Relaxed surfaces of Ba3PHO2N2 (Pnma)

Miller indices refer to the conventional cell with roughly a = 10.3 Å, b = 8.3 Å, c = 7.3 Å. A slab's termination, or an adsorbate's site, needn't be the most stable one. Unless it was free, the lattice is the bulk crystal's, which may come from another functional.

A (011) slab (24 Ba, 8 H, 16 N, 16 O and 8 P atoms), relaxed in r2SCAN:
72
Lattice="10.3599 0 0 0 10.9628 0 0 0 25.8012" pbc="T T F"
H 2.193 1.29 7.882
H 2.987 6.771 7.882
Ba 3.336 4.042 8.175
Ba 1.844 9.524 8.175
Ba 9.989 1.783 8.56
Ba 5.551 7.264 8.56
O 5.318 2.307 8.782
O 10.222 7.789 8.782
N 0.756 4.182 9.04
N 4.424 9.664 9.04
O 7.733 2.861 9.453
N 5.888 4.779 9.461
O 7.807 8.342 9.453
N 9.652 10.261 9.461
Ba 6.788 0.075 9.633
Ba 8.752 5.556 9.633
P 6.177 3.219 9.782
P 9.362 8.7 9.782
Ba 3.46 1.31 10.536
P 1.042 3.691 10.533
Ba 1.72 6.791 10.536
P 4.138 9.173 10.533
O 2.608 4.004 10.866
O 2.572 9.486 10.866
N 0.723 2.172 10.952
N 4.457 7.654 10.952
N 5.892 2.64 11.279
N 9.648 8.122 11.279
O 0.262 4.676 11.56
O 4.918 10.157 11.56
Ba 4.853 5.072 12.097
Ba 0.327 10.553 12.097
Ba 8.561 2.825 12.206
Ba 6.979 8.307 12.206
H 7.915 0.002 12.431
H 7.625 5.483 12.431
H 2.735 0.709 13.371
H 2.445 6.19 13.371
Ba 1.799 3.367 13.595
Ba 3.381 8.848 13.595
Ba 5.507 1.121 13.705
Ba 10.033 6.602 13.705
O 10.098 1.516 14.241
O 5.442 6.997 14.241
N 4.468 3.552 14.522
N 0.712 9.033 14.522
N 9.637 4.02 14.849
N 5.903 9.501 14.849
O 7.751 2.188 14.935
O 7.788 7.669 14.935
P 9.318 2.501 15.268
Ba 6.9 4.882 15.265
P 6.222 7.982 15.268
Ba 8.64 10.364 15.265
P 4.182 2.973 16.019
P 0.997 8.455 16.019
Ba 1.608 0.636 16.168
Ba 3.572 6.117 16.168
N 4.472 1.413 16.34
O 2.627 3.332 16.348
N 0.708 6.894 16.34
O 2.553 8.813 16.348
N 9.604 2.01 16.761
N 5.936 7.491 16.761
O 5.042 3.885 17.019
O 0.138 9.366 17.019
Ba 0.371 4.41 17.241
Ba 4.809 9.891 17.241
Ba 7.024 2.15 17.626
Ba 8.516 7.631 17.626
H 8.167 4.902 17.919
H 7.373 10.383 17.919

A (021) slab (36 Ba, 12 H, 24 N, 24 O and 12 P atoms), relaxed in r2SCAN:
108
Lattice="10.3599 0 0 0 16.6457 0 0 0 29.0459" pbc="T T F"
Ba 1.732 13.12 8.137
H 2.973 10.203 8.641
N 4.506 13.338 8.712
Ba 6.998 14.617 9.01
Ba 5.511 10.897 9.088
N 9.703 14.044 9.149
O 10.268 11.477 9.174
O 7.845 12.203 9.628
Ba 3.34 7.696 9.745
P 9.41 12.637 9.872
H 2.214 5.029 10.326
P 4.18 13.428 10.279
N 0.759 8.107 10.519
O 2.604 13.762 10.519
N 5.89 8.818 10.745
Ba 8.767 9.603 10.659
Ba 9.995 5.683 10.833
O 5.329 6.253 10.879
O 5.003 14.634 10.953
Ba 1.787 11.06 11.12
N 4.485 12.096 11.18
O 7.74 7 11.348
Ba 1.871 2.54 11.535
P 6.182 7.438 11.542
N 9.671 12.512 11.471
Ba 0.314 15.095 11.46
H 7.828 15.452 11.496
P 1.047 8.119 12.09
N 4.461 2.858 12.245
O 2.615 8.522 12.306
Ba 6.942 12.993 12.267
H 2.679 16.615 12.269
Ba 5.535 0.327 12.437
Ba 6.79 4.358 12.368
N 9.683 3.584 12.459
O 10.188 1.002 12.617
O 0.269 9.377 12.753
Ba 3.48 5.86 12.855
N 0.73 6.81 12.968
O 7.792 1.833 13.107
N 5.888 7.371 13.145
Ba 4.854 9.93 13.13
P 9.352 2.226 13.271
Ba 3.403 13.989 13.313
H 7.608 10.42 13.36
P 4.174 2.881 13.813
O 2.608 3.322 14.026
Ba 8.559 7.838 13.956
H 2.443 11.411 13.969
Ba 10.029 11.902 14.185
N 0.702 14.488 14.17
N 5.894 15.044 14.309
Ba 8.643 15.984 14.346
O 4.959 4.157 14.461
O 5.401 12.489 14.585
Ba 1.717 0.662 14.7
N 4.466 1.601 14.736
N 9.658 2.158 14.876
Ba 0.331 4.744 14.861
O 7.751 13.323 15.02
H 7.917 5.235 15.077
Ba 1.801 8.808 15.09
P 6.186 13.764 15.233
Ba 6.957 2.657 15.733
H 2.752 6.226 15.685
P 1.008 14.42 15.774
Ba 5.506 6.715 15.915
N 4.472 9.274 15.901
O 2.568 14.813 15.939
N 9.63 9.835 16.078
Ba 6.88 10.786 16.191
O 10.091 7.268 16.293
O 0.172 15.643 16.429
N 0.677 13.062 16.587
Ba 4.825 16.318 16.609
O 7.745 8.124 16.74
Ba 3.57 12.288 16.678
H 7.681 0.031 16.776
Ba 3.418 3.652 16.779
N 5.899 13.788 16.801
P 9.313 8.527 16.956
P 4.177 9.208 17.504
Ba 8.489 14.106 17.511
H 2.532 1.194 17.55
Ba 10.046 1.551 17.586
N 0.688 4.133 17.575
O 2.62 9.646 17.698
N 5.875 4.55 17.865
Ba 8.573 5.585 17.926
O 5.357 2.012 18.093
O 5.031 10.393 18.167
Ba 0.365 10.963 18.213
N 4.47 7.828 18.301
Ba 1.593 7.043 18.387
O 7.756 2.884 18.527
N 9.601 8.538 18.527
H 8.146 11.617 18.719
P 6.18 3.218 18.767
P 0.949 4.009 19.174
Ba 7.02 8.95 19.301
O 2.515 4.443 19.418
N 0.657 2.602 19.897
O 0.092 5.169 19.872
Ba 3.362 2.029 20.036
Ba 4.848 5.749 19.958
N 5.854 3.308 20.334
H 7.387 6.443 20.404
Ba 8.628 3.526 20.909

A (010) slab (24 Ba, 8 H, 16 N, 16 O and 8 P atoms), relaxed in r2SCAN:
72
Lattice="7.2318 0 0 0 10.3599 0 0 0 31.8383" pbc="T T F"
Ba 2.656 3.388 7.995
Ba 0.96 8.568 7.995
N 2.228 0.635 8.387
N 1.388 5.815 8.387
O 7.215 0.139 9.687
P 1.376 0.961 9.708
O 0.929 2.536 9.724
H 4.711 2.507 9.745
O 3.633 5.319 9.687
P 2.24 6.141 9.708
O 2.687 7.716 9.724
H 6.136 7.687 9.745
Ba 6.526 4.864 9.842
Ba 4.321 10.044 9.842
N 2.064 0.681 11.157
N 1.552 5.861 11.157
Ba 2.918 3.411 11.608
Ba 0.698 8.591 11.608
Ba 6.565 1.728 11.987
Ba 4.283 6.908 11.987
N 5.731 4.46 12.456
N 5.117 9.64 12.456
Ba 2.918 0.35 13.86
O 4.525 2.599 13.854
H 1.221 2.748 13.871
P 5.009 4.158 13.862
O 3.579 4.945 13.859
Ba 0.698 5.53 13.86
O 6.323 7.779 13.854
H 2.395 7.928 13.871
P 5.838 9.338 13.862
O 0.036 10.125 13.859
N 5.726 4.453 15.266
N 5.122 9.633 15.266
Ba 6.537 1.742 15.695
Ba 4.31 6.922 15.695
Ba 2.921 3.438 16.143
Ba 0.695 8.618 16.143
N 2.11 0.727 16.572
N 1.506 5.907 16.572
O 7.195 0.234 17.979
P 1.393 1.022 17.977
H 4.837 2.432 17.967
O 0.909 2.581 17.984
Ba 6.533 4.83 17.978
O 3.652 5.414 17.979
P 2.223 6.202 17.977
H 6.011 7.612 17.967
O 2.707 7.761 17.984
Ba 4.314 10.01 17.978
N 2.115 0.72 19.382
N 1.501 5.9 19.382
Ba 2.949 3.452 19.851
Ba 0.667 8.632 19.851
Ba 6.534 1.769 20.231
Ba 4.314 6.949 20.231
N 5.68 4.499 20.682
N 5.168 9.679 20.682
Ba 2.91 0.316 21.997
Ba 0.706 5.496 21.997
O 4.544 2.644 22.114
H 1.095 2.673 22.093
P 4.992 4.219 22.131
O 6.303 7.824 22.114
H 2.52 7.853 22.093
P 5.856 9.399 22.131
O 3.599 5.041 22.151
O 0.017 10.221 22.151
N 5.844 4.545 23.451
N 5.004 9.725 23.451
Ba 6.272 1.792 23.844
Ba 4.576 6.972 23.844

A (210) slab (36 Ba, 12 H, 24 N, 24 O and 12 P atoms), relaxed in r2SCAN:
108
Lattice="7.2318 0 0 0 19.4644 0 0 0 27.7538" pbc="T T F"
Ba 4.027 0.046 8.039
Ba 6.821 9.778 8.039
N 5.091 5.768 8.348
Ba 3.086 7.552 8.342
N 5.756 15.5 8.348
Ba 0.53 17.284 8.342
O 2.544 2.333 8.433
O 1.071 12.065 8.433
O 0.214 7.061 8.534
O 3.401 16.794 8.534
H 5.813 2.213 8.586
Ba 0.449 4.138 8.588
H 5.035 11.945 8.586
Ba 3.167 13.871 8.588
P 5.997 6.748 9.206
P 4.85 16.48 9.206
N 1.463 0.105 9.346
N 2.153 9.837 9.346
P 2.077 1.542 9.743
N 5.37 8.177 9.682
P 1.539 11.274 9.743
N 5.477 17.909 9.682
Ba 4.215 3.883 10.142
Ba 6.633 13.616 10.142
O 3.528 1.179 10.44
H 2.458 6.051 10.421
O 0.088 10.911 10.44
H 1.158 15.784 10.421
O 6.455 5.93 10.559
O 4.392 15.662 10.559
N 1.308 2.587 10.698
N 2.308 12.319 10.698
Ba 6.408 0.83 10.92
Ba 4.439 10.562 10.92
Ba 0.747 8.234 11.185
Ba 2.869 17.967 11.185
Ba 4.362 6.965 12.29
Ba 6.485 16.697 12.29
Ba 0.638 4.668 12.456
Ba 2.977 14.4 12.456
N 5.638 2.913 12.616
N 5.21 12.645 12.616
O 2.813 9.339 12.83
O 0.803 19.071 12.83
O 3.498 4.394 12.929
H 6.07 9.274 12.948
O 0.118 14.126 12.929
H 4.777 19.006 12.948
Ba 2.829 1.664 13.037
Ba 0.787 11.396 13.037
P 4.921 3.958 13.595
P 5.927 13.691 13.595
N 1.568 7.187 13.67
N 2.048 16.919 13.67
N 5.664 5.302 14.084
N 5.184 15.034 14.084
P 2.311 8.531 14.159
P 1.305 18.263 14.159
Ba 6.445 1.093 14.717
Ba 4.403 10.825 14.717
H 1.162 3.216 14.806
O 3.734 8.095 14.824
H 2.454 12.948 14.806
O 7.114 17.828 14.824
O 4.419 3.15 14.924
O 6.429 12.882 14.924
N 1.594 9.577 15.138
N 2.022 19.309 15.138
Ba 6.593 7.821 15.297
Ba 4.254 17.554 15.297
Ba 2.87 5.524 15.464
Ba 0.746 15.256 15.464
Ba 6.485 4.255 16.569
Ba 4.363 13.987 16.569
Ba 2.792 1.927 16.834
Ba 0.824 11.659 16.834
N 4.924 0.17 17.056
N 5.924 9.903 17.056
O 0.776 6.559 17.195
O 2.84 16.292 17.195
O 7.144 1.578 17.314
H 4.774 6.438 17.333
O 3.704 11.311 17.314
H 6.074 16.17 17.333
Ba 3.017 8.606 17.612
Ba 0.599 18.338 17.612
P 5.693 1.215 18.01
P 5.155 10.948 18.01
N 1.861 4.313 18.072
N 1.754 14.045 18.072
N 5.079 2.652 18.408
N 5.769 12.384 18.408
P 1.234 5.741 18.548
P 2.381 15.473 18.548
H 2.197 0.544 19.168
O 7.017 5.428 19.22
Ba 6.783 8.351 19.166
H 1.419 10.277 19.168
O 3.83 15.16 19.22
Ba 4.065 18.083 19.166
O 6.16 0.424 19.321
O 4.687 10.156 19.321
Ba 4.146 4.938 19.411
N 2.14 6.721 19.406
Ba 6.702 14.67 19.411
N 1.476 16.453 19.406
Ba 0.411 2.711 19.715
Ba 3.205 12.443 19.715

A (100) slab (12 Ba, 4 H, 8 N, 8 O and 4 P atoms), relaxed in r2SCAN:
36
Lattice="7.2318 0 0 0 8.2391 0 0 0 26.4982" pbc="T T F"
H 2.535 2.06 7.948
O 2.89 6.179 8.378
Ba 3.966 0.184 8.92
Ba 3.966 3.935 8.92
P 2.281 6.179 9.859
Ba 0.741 2.06 10.228
N 1.588 4.773 10.198
N 1.588 7.586 10.198
O 3.735 6.179 10.679
O 3.487 2.06 10.834
Ba 6.582 6.179 11.039
N 5.671 0.659 11.172
N 5.671 3.46 11.172
P 4.971 2.06 11.524
Ba 2.978 4.346 12.52
Ba 2.978 8.013 12.52
H 1.28 2.06 12.985
O 4.566 2.06 13.11
O 0.95 6.179 13.389
H 4.896 6.179 13.513
Ba 6.594 0.227 13.978
Ba 6.594 3.893 13.978
P 1.355 6.179 14.974
N 2.055 4.779 15.326
N 2.055 7.58 15.326
Ba 2.966 2.06 15.459
O 7.103 6.179 15.664
O 0.119 2.06 15.819
N 5.204 0.653 16.3
N 5.204 3.466 16.3
Ba 4.357 6.179 16.27
P 5.896 2.06 16.639
Ba 0.35 4.304 17.578
Ba 0.35 8.055 17.578
O 6.506 2.06 18.12
H 6.151 6.179 18.551

A (011) slab (36 Ba, 12 H, 24 N, 24 O and 12 P atoms), relaxed in r2SCAN with the first 48 atoms held:
108
Lattice="10.3599 0 0 0 10.9628 0 0 0 31.2363" pbc="T T F"
Ba 4.83 5.097 12.058
Ba 0.35 10.579 12.058
Ba 8.618 2.802 12.232
Ba 6.922 8.283 12.232
H 7.601 5.455 12.466
H 7.939 10.937 12.466
H 2.759 0.737 13.335
H 2.421 6.218 13.335
Ba 1.742 3.391 13.57
Ba 3.438 8.872 13.57
Ba 5.53 1.095 13.743
Ba 10.01 6.576 13.743
O 10.123 1.513 14.22
O 5.417 6.995 14.22
N 4.452 3.605 14.473
N 0.728 9.086 14.473
O 7.778 2.133 14.926
N 9.632 3.988 14.91
O 7.762 7.614 14.926
N 5.908 9.469 14.91
Ba 6.922 4.856 15.239
Ba 8.618 10.338 15.239
P 9.337 2.458 15.296
P 6.203 7.939 15.296
P 4.157 3.024 15.941
P 1.023 8.505 15.941
Ba 1.742 0.625 15.997
Ba 3.438 6.107 15.997
N 4.452 1.493 16.326
O 2.598 3.348 16.31
N 0.728 6.975 16.326
O 2.582 8.83 16.31
N 9.632 1.877 16.763
N 5.908 7.358 16.763
O 4.943 3.968 17.017
O 0.237 9.45 17.017
Ba 0.35 4.386 17.493
Ba 4.83 9.868 17.493
Ba 6.922 2.091 17.667
Ba 8.618 7.572 17.667
H 7.939 4.745 17.901
H 7.601 10.226 17.901
H 2.421 0.026 18.77
H 2.759 5.507 18.77
Ba 3.438 2.68 19.005
Ba 1.742 8.161 19.005
Ba 10.01 0.384 19.178
Ba 5.53 5.866 19.178
H 2.196 1.302 7.872
H 2.984 6.784 7.872
Ba 3.344 4.052 8.164
Ba 1.836 9.534 8.164
Ba 9.989 1.796 8.547
Ba 5.551 7.278 8.547
O 5.327 2.32 8.781
O 10.213 7.801 8.781
N 0.746 4.196 9.025
N 4.434 9.677 9.025
O 7.743 2.868 9.45
N 5.898 4.788 9.461
O 7.797 8.349 9.45
N 9.642 10.269 9.461
Ba 6.802 0.081 9.645
Ba 8.738 5.563 9.645
P 6.19 3.225 9.786
P 9.35 8.707 9.786
Ba 3.48 1.332 10.533
P 1.045 3.707 10.513
Ba 1.7 6.813 10.533
P 4.135 9.188 10.513
O 2.609 4.027 10.841
O 2.571 9.509 10.841
N 0.738 2.188 10.941
N 4.442 7.669 10.941
N 5.905 2.644 11.282
N 9.635 8.125 11.282
O 0.264 4.684 11.553
O 4.916 10.165 11.553
O 5.444 0.798 19.683
O 10.096 6.279 19.683
N 0.725 2.838 19.954
N 4.455 8.319 19.954
N 5.918 3.294 20.296
N 9.622 8.775 20.296
O 7.789 1.454 20.396
O 7.751 6.935 20.396
P 6.225 1.775 20.723
Ba 8.66 4.15 20.703
P 9.315 7.256 20.723
Ba 6.88 9.631 20.703
P 1.01 2.256 21.45
P 4.17 7.737 21.45
Ba 1.622 5.4 21.592
Ba 3.558 10.881 21.592
N 0.718 0.694 21.776
O 2.563 2.614 21.786
N 4.462 6.175 21.776
O 2.617 8.095 21.786
N 5.926 1.286 22.211
N 9.614 6.767 22.211
O 0.147 3.162 22.455
O 5.033 8.643 22.455
Ba 4.809 3.685 22.689
Ba 0.371 9.167 22.689
Ba 8.524 1.429 23.073
Ba 7.016 6.91 23.073
H 7.376 4.179 23.364
H 8.164 9.66 23.364
